Relaxed structures from a DFT study of these cases:
- bulk wurtzite AlN; stress-free
- bulk rock-salt TiN; stress-free
- a shorted capacitor of wurtzite AlN (0001) between Ti-ended TiN(111) electrodes; 6 cation planes thick, rock-salt TiN strained to fit the film, abrupt single-domain model

They can include metastable forms, forms that only their symmetry keeps from distorting, and reference structures, such as a clean host or a free molecule. Many lattices were held, and may come from another functional. Learned potentials proposed many of the starting structures, and made any amorphous part.

A periodic stack of film and electrode (6 Al, 9 N and 4 Ti atoms), relaxed in r2SCAN+rVV10 with its third lattice vector free:
19
Lattice="3.1007 0 0 -1.5503 2.6853 0 -0.0068 1.796 24.3087" pbc="T T T"
N 1.552 2.693 1.88
Al 1.553 0.903 2.473
N 1.553 0.898 4.365
Al 1.553 2.688 4.959
N 1.552 2.686 6.851
Al 1.552 0.895 7.446
N 1.552 0.894 9.339
Al 1.553 2.684 9.933
N 1.553 2.683 11.833
Al 0.002 1.788 12.464
Ti 1.555 2.683 14.726
N 0 3.58 15.844
Ti 0.001 1.79 17.009
N 1.547 2.689 18.224
Ti -0.011 3.58 19.43
N -0.01 1.797 20.64
Ti 1.538 2.696 21.678
N 1.546 2.697 23.711
Al -0.004 1.803 24.296
